Relaxed surfaces of FeMoB2O6 (R-3)

Miller indices refer to the conventional cell with roughly a = 4.7 Å, c = 14.9 Å. A slab's termination, or an adsorbate's site, needn't be the most stable one. Unless it was free, the lattice is the bulk crystal's, which may come from another functional.

A (10-14) slab with CO added as an adsorbate (24 B, 1 C, 12 Fe, 12 Mo and 73 O atoms, net moment 24 μB), relaxed in r2SCAN+U with the first 40 atoms held:
122
Lattice="9.427 0 0 0 14.7341 0 0 0 21.7704" pbc="T T F"
O 0.652 1.579 6.104
O 5.366 1.578 6.104
O 0.653 8.945 6.104
O 5.367 8.945 6.105
O 3.835 5.289 6.189
O 8.548 5.291 6.189
O 3.837 12.652 6.188
O 8.551 12.651 6.188
B 4.707 2.517 6.803
B 9.421 2.518 6.802
O 3.302 2.57 6.799
O 8.015 2.571 6.798
O 1.301 6.112 6.8
O 6.014 6.113 6.799
O 3.302 9.935 6.8
B 4.707 9.883 6.804
O 8.016 9.936 6.8
B 9.422 9.884 6.802
O 1.302 13.479 6.795
O 6.015 13.479 6.796
Mo 2.297 0.659 6.904
Mo 7.01 0.659 6.904
B 4.625 6.126 6.896
B 9.338 6.126 6.897
Mo 2.296 8.026 6.907
Mo 7.01 8.026 6.906
B 4.626 13.491 6.894
B 9.34 13.49 6.894
Fe 2.389 4.379 7.018
Fe 7.102 4.379 7.018
Fe 2.389 11.745 7.017
Fe 7.102 11.744 7.018
O 0.686 3.431 7.617
O 5.4 3.43 7.617
O 0.688 10.797 7.617
O 5.401 10.796 7.618
O 4.035 7.052 7.767
O 8.749 7.052 7.768
O 4.036 14.418 7.764
O 8.75 14.418 7.763
O 1.65 0.947 8.841
O 6.363 0.935 8.833
O 1.648 8.302 8.836
O 6.362 8.303 8.835
O 2.994 4.656 8.868
O 7.713 4.652 8.871
O 2.994 12.02 8.867
O 7.707 12.02 8.868
Fe 0 0.004 9.63
Fe 4.707 0.005 9.63
B 2.374 1.811 9.639
O 3.743 1.787 9.616
B 7.091 1.801 9.616
O 8.455 1.785 9.611
Mo 0.005 3.679 9.643
Mo 4.708 3.684 9.631
Fe 4.709 7.367 9.632
Fe 9.421 7.366 9.633
B 2.375 9.169 9.618
O 3.74 9.154 9.611
B 7.089 9.169 9.618
O 8.454 9.153 9.611
Mo 4.709 11.051 9.634
Mo 9.422 11.051 9.633
B 2.329 12.932 9.649
O 0.963 5.582 9.661
B 2.328 5.565 9.653
O 5.679 5.582 9.656
B 7.045 5.564 9.651
O 0.964 12.948 9.658
O 5.676 12.949 9.658
B 7.041 12.933 9.65
O 1.718 2.714 10.433
O 6.423 2.712 10.398
O 3.055 6.435 10.435
O 7.77 6.433 10.436
O 1.709 10.08 10.401
O 6.422 10.079 10.401
O 3.057 13.797 10.432
O 7.771 13.798 10.433
O 0.659 0.309 11.507
O 5.392 0.315 11.5
O 0.666 7.686 11.505
O 5.378 7.685 11.504
O 4.024 3.955 11.631
O 8.72 3.939 11.658
O 4.015 11.303 11.652
O 8.727 11.302 11.652
Fe 7.023 2.987 12.245
Fe 2.329 3.003 12.337
Fe 2.314 10.355 12.251
Fe 7.026 10.356 12.252
B 0.068 1.235 12.376
B 4.79 1.232 12.368
B 4.713 4.859 12.448
Mo 2.4 6.715 12.359
Mo 7.117 6.715 12.362
B 0.077 8.612 12.377
B 4.79 8.611 12.375
Mo 2.4 14.067 12.357
Mo 7.12 14.069 12.36
O 3.402 1.226 12.464
O 8.103 1.252 12.466
O 1.383 4.819 12.462
O 6.116 4.804 12.468
B 9.409 4.859 12.466
O 3.401 8.624 12.473
O 8.115 8.626 12.474
O 1.397 12.158 12.474
B 4.707 12.215 12.469
O 6.112 12.161 12.473
B 9.419 12.211 12.47
O 0.849 2.063 13.097
O 5.562 2.085 13.081
O 0.869 9.444 13.087
O 5.581 9.445 13.085
O 4.047 5.782 13.169
O 8.75 5.792 13.174
O 8.761 13.149 13.171
O 4.048 13.154 13.166
C 3.173 3.34 14.497
O 3.508 3.39 15.566

A (10-14) slab with CO added as an adsorbate (24 B, 1 C, 12 Fe, 12 Mo and 73 O atoms, net moment 24 μB), relaxed in r2SCAN+U with the first 40 atoms held:
122
Lattice="9.427 0 0 0 14.7341 0 0 0 21.7704" pbc="T T F"
O 0.652 1.579 6.104
O 5.366 1.578 6.104
O 0.653 8.945 6.104
O 5.367 8.945 6.105
O 3.835 5.289 6.189
O 8.548 5.291 6.189
O 3.837 12.652 6.188
O 8.551 12.651 6.188
B 4.707 2.517 6.803
B 9.421 2.518 6.802
O 3.302 2.57 6.799
O 8.015 2.571 6.798
O 1.301 6.112 6.8
O 6.014 6.113 6.799
O 3.302 9.935 6.8
B 4.707 9.883 6.804
O 8.016 9.936 6.8
B 9.422 9.884 6.802
O 1.302 13.479 6.795
O 6.015 13.479 6.796
Mo 2.297 0.659 6.904
Mo 7.01 0.659 6.904
B 4.625 6.126 6.896
B 9.338 6.126 6.897
Mo 2.296 8.026 6.907
Mo 7.01 8.026 6.906
B 4.626 13.491 6.894
B 9.34 13.49 6.894
Fe 2.389 4.379 7.018
Fe 7.102 4.379 7.018
Fe 2.389 11.745 7.017
Fe 7.102 11.744 7.018
O 0.686 3.431 7.617
O 5.4 3.43 7.617
O 0.688 10.797 7.617
O 5.401 10.796 7.618
O 4.035 7.052 7.767
O 8.749 7.052 7.768
O 4.036 14.418 7.764
O 8.75 14.418 7.763
O 1.649 0.935 8.833
O 6.363 0.935 8.832
O 1.648 8.303 8.837
O 6.36 8.299 8.837
O 2.993 4.655 8.872
O 7.708 4.657 8.869
O 2.994 12.022 8.868
O 7.707 12.023 8.869
Fe 4.709 0.001 9.632
Fe 9.422 0.002 9.632
B 2.376 1.801 9.615
O 3.741 1.787 9.608
B 7.09 1.803 9.614
O 8.455 1.788 9.607
Mo 4.707 3.686 9.633
Mo 9.425 3.688 9.632
Fe 0.001 7.364 9.638
Fe 4.696 7.36 9.644
B 2.376 9.169 9.619
O 3.741 9.154 9.613
B 7.088 9.165 9.618
O 8.455 9.151 9.614
Mo 4.709 11.051 9.634
Mo 9.421 11.051 9.633
O 0.966 5.585 9.663
B 2.336 5.574 9.662
O 5.678 5.583 9.662
B 7.043 5.568 9.653
O 0.963 12.949 9.657
B 2.328 12.934 9.65
O 5.676 12.949 9.659
B 7.041 12.934 9.651
O 1.71 2.712 10.398
O 6.423 2.712 10.397
O 3.057 6.434 10.447
O 7.772 6.432 10.439
O 1.709 10.082 10.399
O 6.423 10.08 10.4
O 3.055 13.801 10.433
O 7.769 13.802 10.434
O 0.669 0.319 11.502
O 5.382 0.318 11.503
O 0.673 7.689 11.519
O 5.383 7.69 11.509
O 8.73 3.934 11.649
O 8.727 11.311 11.649
O 4.017 3.935 11.653
O 4.017 11.31 11.651
Fe 2.317 2.988 12.245
Fe 7.029 2.987 12.247
Fe 2.316 10.365 12.245
Fe 7.027 10.361 12.249
B 0.08 1.245 12.373
B 4.794 1.244 12.373
Mo 2.391 6.72 12.436
Mo 7.117 6.709 12.364
B 0.076 8.624 12.372
B 4.792 8.616 12.377
Mo 2.407 14.08 12.361
Mo 7.12 14.079 12.363
O 3.404 1.257 12.47
O 8.118 1.257 12.471
O 1.399 4.795 12.463
B 4.715 4.849 12.459
O 6.121 4.796 12.46
B 9.421 4.843 12.466
O 3.401 8.632 12.476
O 8.114 8.626 12.473
O 1.401 12.172 12.466
B 4.709 12.222 12.468
O 6.114 12.169 12.471
B 9.422 12.222 12.465
O 0.871 2.081 13.081
O 5.584 2.079 13.082
O 0.856 9.475 13.079
O 5.581 9.453 13.086
O 4.072 5.795 13.16
O 8.755 5.773 13.173
O 4.05 13.16 13.166
O 8.764 13.16 13.166
C 1.677 6.997 14.489
O 1.353 7.111 15.561

A (10-14) slab with H2O added as an adsorbate (24 B, 12 Fe, 2 H, 12 Mo and 73 O atoms, net moment 24 μB), relaxed in r2SCAN+U with the first 40 atoms held:
123
Lattice="9.427 0 0 0 14.7341 0 0 0 21.7704" pbc="T T F"
O 0.652 1.579 6.104
O 5.366 1.578 6.104
O 0.653 8.945 6.104
O 5.367 8.945 6.105
O 3.835 5.289 6.189
O 8.548 5.291 6.189
O 3.837 12.652 6.188
O 8.551 12.651 6.188
B 4.707 2.517 6.803
B 9.421 2.518 6.802
O 3.302 2.57 6.799
O 8.015 2.571 6.798
O 1.301 6.112 6.8
O 6.014 6.113 6.799
O 3.302 9.935 6.8
B 4.707 9.883 6.804
O 8.016 9.936 6.8
B 9.422 9.884 6.802
O 1.302 13.479 6.795
O 6.015 13.479 6.796
Mo 2.297 0.659 6.904
Mo 7.01 0.659 6.904
B 4.625 6.126 6.896
B 9.338 6.126 6.897
Mo 2.296 8.026 6.907
Mo 7.01 8.026 6.906
B 4.626 13.491 6.894
B 9.34 13.49 6.894
Fe 2.389 4.379 7.018
Fe 7.102 4.379 7.018
Fe 2.389 11.745 7.017
Fe 7.102 11.744 7.018
O 0.686 3.431 7.617
O 5.4 3.43 7.617
O 0.688 10.797 7.617
O 5.401 10.796 7.618
O 4.035 7.052 7.767
O 8.749 7.052 7.768
O 4.036 14.418 7.764
O 8.75 14.418 7.763
O 1.648 0.935 8.833
O 6.364 0.934 8.833
O 1.647 8.305 8.837
O 6.362 8.298 8.838
O 2.993 4.647 8.868
O 7.712 4.659 8.87
O 2.993 12.022 8.869
O 7.707 12.022 8.869
Fe 4.708 0.002 9.632
Fe 9.422 0.003 9.631
B 2.375 1.802 9.616
O 3.741 1.786 9.609
B 7.091 1.803 9.614
O 8.456 1.791 9.606
Mo 0 3.69 9.633
Mo 4.707 3.685 9.634
Fe 0.002 7.364 9.638
Fe 4.695 7.358 9.644
B 2.376 9.169 9.62
O 3.74 9.156 9.613
B 7.088 9.165 9.619
O 8.453 9.152 9.616
Mo 4.709 11.052 9.633
Mo 9.42 11.051 9.633
O 0.974 5.587 9.664
B 2.345 5.574 9.655
O 5.681 5.581 9.665
B 7.045 5.566 9.658
O 0.961 12.949 9.658
B 2.327 12.934 9.651
O 5.676 12.95 9.658
B 7.041 12.934 9.651
O 1.709 2.711 10.401
O 6.422 2.711 10.399
O 3.077 6.434 10.426
O 7.774 6.427 10.449
O 1.707 10.081 10.403
O 6.421 10.08 10.401
O 3.054 13.8 10.434
O 7.769 13.801 10.434
O 0.666 0.317 11.502
O 5.38 0.315 11.503
O 0.658 7.698 11.515
O 5.38 7.691 11.521
O 4.016 3.931 11.654
O 8.717 3.943 11.652
O 4.016 11.312 11.65
O 8.725 11.307 11.65
Fe 7.019 2.983 12.25
Fe 2.319 10.363 12.245
Fe 7.018 10.366 12.25
Fe 2.318 2.991 12.25
B 0.078 1.245 12.372
B 4.789 1.239 12.375
Mo 2.393 6.714 12.417
Mo 7.098 6.706 12.366
B 0.063 8.632 12.363
B 4.786 8.622 12.387
Mo 2.403 14.078 12.362
Mo 7.119 14.08 12.362
O 3.4 1.252 12.471
O 8.115 1.257 12.469
O 1.388 4.788 12.466
B 4.71 4.849 12.466
O 6.12 4.792 12.46
B 9.419 4.828 12.475
O 3.397 8.645 12.484
O 8.103 8.624 12.484
O 1.399 12.166 12.468
B 4.706 12.224 12.468
O 6.111 12.173 12.471
B 9.42 12.218 12.466
O 0.866 2.081 13.079
O 5.579 2.072 13.086
O 0.842 9.473 13.092
O 5.58 9.458 13.092
O 4.072 5.788 13.168
O 8.754 5.752 13.216
O 4.046 13.16 13.168
O 8.764 13.158 13.164
H 0.536 6.544 14.17
O 1.412 6.984 14.355
H 1.227 7.934 14.445

A (10-14) slab with H2O added as an adsorbate (24 B, 12 Fe, 2 H, 12 Mo and 73 O atoms, net moment 24 μB), relaxed in r2SCAN+U with the first 40 atoms held:
123
Lattice="9.427 0 0 0 14.7341 0 0 0 21.7704" pbc="T T F"
O 0.652 1.579 6.104
O 5.366 1.578 6.104
O 0.653 8.945 6.104
O 5.367 8.945 6.105
O 3.835 5.289 6.189
O 8.548 5.291 6.189
O 3.837 12.652 6.188
O 8.551 12.651 6.188
B 4.707 2.517 6.803
B 9.421 2.518 6.802
O 3.302 2.57 6.799
O 8.015 2.571 6.798
O 1.301 6.112 6.8
O 6.014 6.113 6.799
O 3.302 9.935 6.8
B 4.707 9.883 6.804
O 8.016 9.936 6.8
B 9.422 9.884 6.802
O 1.302 13.479 6.795
O 6.015 13.479 6.796
Mo 2.297 0.659 6.904
Mo 7.01 0.659 6.904
B 4.625 6.126 6.896
B 9.338 6.126 6.897
Mo 2.296 8.026 6.907
Mo 7.01 8.026 6.906
B 4.626 13.491 6.894
B 9.34 13.49 6.894
Fe 2.389 4.379 7.018
Fe 7.102 4.379 7.018
Fe 2.389 11.745 7.017
Fe 7.102 11.744 7.018
O 0.686 3.431 7.617
O 5.4 3.43 7.617
O 0.688 10.797 7.617
O 5.401 10.796 7.618
O 4.035 7.052 7.767
O 8.749 7.052 7.768
O 4.036 14.418 7.764
O 8.75 14.418 7.763
O 6.363 0.936 8.833
O 1.65 0.952 8.845
O 1.647 8.302 8.836
O 6.361 8.303 8.834
O 7.716 4.649 8.873
O 2.993 4.659 8.867
O 2.994 12.018 8.866
O 7.705 12.019 8.868
Fe 0.002 0.005 9.629
Fe 4.702 0.008 9.629
O 3.744 1.788 9.616
B 7.09 1.8 9.617
O 8.454 1.786 9.613
Mo 4.706 3.685 9.625
B 7.047 5.563 9.649
Fe 4.709 7.366 9.629
Fe 9.421 7.364 9.632
B 2.375 9.169 9.618
O 3.74 9.154 9.61
B 7.089 9.168 9.618
O 8.454 9.152 9.612
Mo 4.708 11.051 9.633
Mo 9.42 11.051 9.633
B 2.329 12.931 9.648
B 7.039 12.933 9.649
B 2.373 1.816 9.652
Mo 0.011 3.675 9.652
O 0.964 5.581 9.667
B 2.329 5.564 9.656
O 5.681 5.584 9.651
O 0.964 12.947 9.656
O 5.674 12.95 9.659
O 6.42 2.711 10.401
O 3.055 6.438 10.436
O 7.771 6.432 10.435
O 1.707 10.078 10.402
O 6.421 10.078 10.402
O 3.057 13.795 10.432
O 7.769 13.797 10.432
O 1.722 2.712 10.453
O 0.643 0.299 11.509
O 5.404 0.324 11.501
O 0.664 7.684 11.507
O 5.375 7.681 11.504
O 4.023 3.981 11.602
O 8.719 3.939 11.668
O 4.013 11.299 11.652
O 8.725 11.297 11.651
Fe 7.026 2.985 12.237
Fe 2.312 10.355 12.252
Fe 7.023 10.354 12.252
B 0.053 1.229 12.373
O 3.396 1.208 12.441
B 4.779 1.223 12.361
Fe 2.325 2.995 12.408
B 4.716 4.873 12.414
Mo 2.394 6.718 12.356
Mo 7.12 6.72 12.36
B 0.076 8.612 12.379
B 4.788 8.609 12.374
Mo 2.391 14.063 12.355
Mo 7.118 14.06 12.36
O 8.083 1.251 12.459
O 1.381 4.82 12.486
O 6.117 4.806 12.458
B 9.409 4.86 12.481
O 3.399 8.622 12.471
O 8.114 8.626 12.474
O 1.392 12.152 12.478
B 4.704 12.214 12.466
O 6.11 12.157 12.473
B 9.415 12.204 12.473
O 0.828 2.05 13.101
O 5.524 2.095 13.1
O 0.869 9.441 13.09
O 5.579 9.44 13.084
O 4.051 5.777 13.176
O 8.744 5.797 13.179
O 8.754 13.138 13.175
O 4.047 13.157 13.158
H 4.177 2.867 14.105
O 3.307 3.31 14.257
H 3.508 4.264 14.308

A (10-14) slab with H2O added as an adsorbate (24 B, 12 Fe, 2 H, 12 Mo and 73 O atoms, net moment 24 μB), relaxed in r2SCAN+U with the first 40 atoms held:
123
Lattice="9.427 0 0 0 14.7341 0 0 0 21.7704" pbc="T T F"
O 0.652 1.579 6.104
O 5.366 1.578 6.104
O 0.653 8.945 6.104
O 5.367 8.945 6.105
O 3.835 5.289 6.189
O 8.548 5.291 6.189
O 3.837 12.652 6.188
O 8.551 12.651 6.188
B 4.707 2.517 6.803
B 9.421 2.518 6.802
O 3.302 2.57 6.799
O 8.015 2.571 6.798
O 1.301 6.112 6.8
O 6.014 6.113 6.799
O 3.302 9.935 6.8
B 4.707 9.883 6.804
O 8.016 9.936 6.8
B 9.422 9.884 6.802
O 1.302 13.479 6.795
O 6.015 13.479 6.796
Mo 2.297 0.659 6.904
Mo 7.01 0.659 6.904
B 4.625 6.126 6.896
B 9.338 6.126 6.897
Mo 2.296 8.026 6.907
Mo 7.01 8.026 6.906
B 4.626 13.491 6.894
B 9.34 13.49 6.894
Fe 2.389 4.379 7.018
Fe 7.102 4.379 7.018
Fe 2.389 11.745 7.017
Fe 7.102 11.744 7.018
O 0.686 3.431 7.617
O 5.4 3.43 7.617
O 0.688 10.797 7.617
O 5.401 10.796 7.618
O 4.035 7.052 7.767
O 8.749 7.052 7.768
O 4.036 14.418 7.764
O 8.75 14.418 7.763
O 1.648 0.935 8.833
O 6.364 0.935 8.833
O 1.647 8.306 8.836
O 6.361 8.298 8.838
O 2.993 4.648 8.867
O 7.712 4.659 8.87
O 2.993 12.022 8.869
O 7.707 12.022 8.869
Fe 4.708 0.002 9.632
Fe 9.422 0.003 9.631
B 2.375 1.802 9.616
O 3.741 1.786 9.609
B 7.091 1.803 9.614
O 8.456 1.791 9.606
Mo 0 3.69 9.633
Mo 4.707 3.685 9.634
Fe 0.002 7.365 9.637
Fe 4.694 7.358 9.643
B 2.376 9.169 9.62
O 3.74 9.156 9.613
B 7.087 9.165 9.618
O 8.453 9.152 9.615
Mo 4.708 11.052 9.633
Mo 9.42 11.051 9.633
O 0.974 5.587 9.664
B 2.345 5.574 9.655
O 5.682 5.581 9.664
B 7.045 5.565 9.657
O 0.961 12.949 9.658
B 2.327 12.934 9.65
B 7.041 12.935 9.651
O 5.676 12.95 9.658
O 1.709 2.711 10.401
O 6.423 2.711 10.398
O 3.077 6.434 10.427
O 7.774 6.427 10.449
O 1.707 10.081 10.403
O 6.421 10.08 10.4
O 3.054 13.8 10.434
O 7.769 13.801 10.434
O 0.666 0.317 11.502
O 5.38 0.316 11.503
O 0.658 7.698 11.514
O 5.38 7.69 11.521
O 8.725 11.306 11.65
O 4.016 3.931 11.653
O 8.717 3.944 11.652
O 4.015 11.312 11.65
Fe 7.019 2.983 12.25
Fe 2.319 10.362 12.245
Fe 7.018 10.366 12.249
Fe 2.318 2.99 12.25
B 0.077 1.245 12.372
B 4.789 1.239 12.375
Mo 2.392 6.713 12.417
Mo 7.099 6.706 12.365
B 0.063 8.631 12.363
B 4.786 8.622 12.386
Mo 2.402 14.078 12.362
Mo 7.119 14.08 12.362
O 3.4 1.253 12.471
O 8.114 1.257 12.469
O 1.388 4.787 12.466
B 4.71 4.849 12.466
O 6.12 4.792 12.46
B 9.419 4.828 12.475
O 3.397 8.644 12.483
O 8.103 8.624 12.482
O 1.399 12.165 12.469
B 4.706 12.224 12.468
O 6.111 12.172 12.471
B 9.42 12.218 12.465
O 0.866 2.082 13.079
O 5.579 2.073 13.085
O 0.842 9.471 13.092
O 5.579 9.458 13.092
O 4.071 5.787 13.168
O 8.754 5.753 13.216
O 4.045 13.159 13.168
O 8.763 13.157 13.164
H 0.53 6.544 14.16
O 1.404 6.99 14.349
H 1.214 7.94 14.431

A (10-14) slab (24 B, 12 Fe, 12 Mo and 72 O atoms, net moment 24 μB), relaxed in r2SCAN+U with the first 40 atoms held:
120
Lattice="9.427 0 0 0 14.7341 0 0 0 21.7704" pbc="T T F"
O 0.652 1.579 6.104
O 5.366 1.578 6.104
O 0.653 8.945 6.104
O 5.367 8.945 6.105
O 3.835 5.289 6.189
O 8.548 5.291 6.189
O 3.837 12.652 6.188
O 8.551 12.651 6.188
B 4.707 2.517 6.803
B 9.421 2.518 6.802
O 3.302 2.57 6.799
O 8.015 2.571 6.798
O 1.301 6.112 6.8
O 6.014 6.113 6.799
O 3.302 9.935 6.8
B 4.707 9.883 6.804
O 8.016 9.936 6.8
B 9.422 9.884 6.802
O 1.302 13.479 6.795
O 6.015 13.479 6.796
Mo 2.297 0.659 6.904
Mo 7.01 0.659 6.904
B 4.625 6.126 6.896
B 9.338 6.126 6.897
Mo 2.296 8.026 6.907
Mo 7.01 8.026 6.906
B 4.626 13.491 6.894
B 9.34 13.49 6.894
Fe 2.389 4.379 7.018
Fe 7.102 4.379 7.018
Fe 2.389 11.745 7.017
Fe 7.102 11.744 7.018
O 0.686 3.431 7.617
O 5.4 3.43 7.617
O 0.688 10.797 7.617
O 5.401 10.796 7.618
O 4.035 7.052 7.767
O 8.749 7.052 7.768
O 4.036 14.418 7.764
O 8.75 14.418 7.763
O 1.649 0.935 8.833
O 6.363 0.936 8.833
O 1.649 8.303 8.836
O 6.363 8.303 8.835
O 2.994 4.656 8.87
O 7.708 4.656 8.869
O 2.995 12.022 8.868
O 7.708 12.022 8.869
Fe 4.71 0 9.633
Fe 9.423 0.001 9.633
B 2.377 1.802 9.616
O 3.742 1.787 9.608
B 7.09 1.803 9.616
O 8.455 1.787 9.609
Mo 4.709 3.684 9.633
Mo 9.423 3.685 9.635
Fe 4.708 7.367 9.636
Fe 9.422 7.369 9.636
B 2.377 9.169 9.619
O 3.742 9.153 9.611
B 7.09 9.169 9.619
O 8.455 9.154 9.612
Mo 4.709 11.051 9.636
Mo 9.423 11.051 9.635
O 0.963 5.583 9.66
B 2.328 5.567 9.654
O 5.677 5.582 9.66
B 7.042 5.567 9.652
O 0.964 12.95 9.658
B 2.329 12.934 9.651
O 5.677 12.949 9.659
B 7.043 12.933 9.651
O 1.711 2.713 10.399
O 6.424 2.714 10.4
O 3.055 6.434 10.437
O 7.769 6.433 10.436
O 1.712 10.081 10.401
O 6.424 10.08 10.402
O 3.056 13.8 10.434
O 7.77 13.801 10.434
O 0.669 0.318 11.503
O 5.384 0.318 11.503
O 0.668 7.686 11.505
O 5.383 7.683 11.506
O 4.018 3.94 11.651
O 8.73 3.939 11.652
O 4.018 11.306 11.653
O 8.731 11.306 11.651
Fe 2.317 2.99 12.25
Fe 7.028 2.989 12.252
Fe 2.318 10.357 12.252
Fe 7.029 10.356 12.254
B 0.079 1.245 12.373
B 4.793 1.244 12.373
Mo 2.406 6.708 12.364
Mo 7.122 6.71 12.366
B 0.079 8.614 12.375
B 4.792 8.611 12.375
Mo 2.407 14.077 12.363
Mo 7.121 14.077 12.364
O 3.404 1.257 12.469
O 8.116 1.256 12.471
O 1.402 4.798 12.47
O 6.116 4.798 12.473
B 4.71 4.85 12.469
B 9.423 4.85 12.467
O 3.403 8.622 12.472
O 8.116 8.623 12.474
O 1.403 12.167 12.469
B 4.71 12.219 12.468
O 6.116 12.166 12.472
B 9.425 12.219 12.466
O 0.868 2.083 13.079
O 5.582 2.08 13.081
O 5.581 9.449 13.082
O 0.867 9.453 13.079
O 4.05 5.789 13.166
O 8.765 5.789 13.167
O 4.052 13.159 13.164
O 8.766 13.158 13.164
